Relaxed crystal structures

TlHf2N3 (P-3m1), relaxed in r2SCAN:
{"group": "P-3m1", "cell": {"a": 3.269, "c": 9.326}, "sites": [["Tl", "1a", 0, 0, 0], ["Hf", "2d", "2/3", "1/3", 0.3478], ["N", "2d", "1/3", "2/3", 0.2479], ["N", "1b", 0, 0, 0.5]]}

TlHf2N3 (P21/m), relaxed in r2SCAN:
{"group": "P2_1/m", "cell": {"a": 5.609, "b": 3.266, "c": 10.367, "beta": 91.48}, "sites": [["Tl", "2e", 0.2563, 0.25, 0.0871], ["N", "2e", 0.5659, 0.25, 0.2749], ["Hf", "2e", 0.9072, 0.25, 0.3587], ["N", "2e", 0.2462, 0.25, 0.503], ["Hf", "2e", 0.5874, 0.25, 0.6335], ["N", "2e", 0.9221, 0.25, 0.7304]]}

RbTa2N3 (P-3m1), relaxed in r2SCAN:
{"group": "P-3m1", "cell": {"a": 3.174, "c": 9.098}, "sites": [["Rb", "1a", 0, 0, 0], ["Ta", "2d", "2/3", "1/3", 0.3606], ["N", "2d", "1/3", "2/3", 0.2474], ["N", "1b", 0, 0, 0.5]]}

CsHf2N3 (Cmc21), relaxed in r2SCAN:
{"group": "Cmc2_1", "cell": {"a": 11.026, "b": 6.673, "c": 5.953}, "sites": [["Cs", "4a", 0, 0.3481, 0.97], ["Hf", "8b", 0.1794, 0.8579, -0.0277], ["N", "8b", 0.2366, 0.8826, 0.3066], ["N", "4a", 0, 0.8271, 0.9607]]}
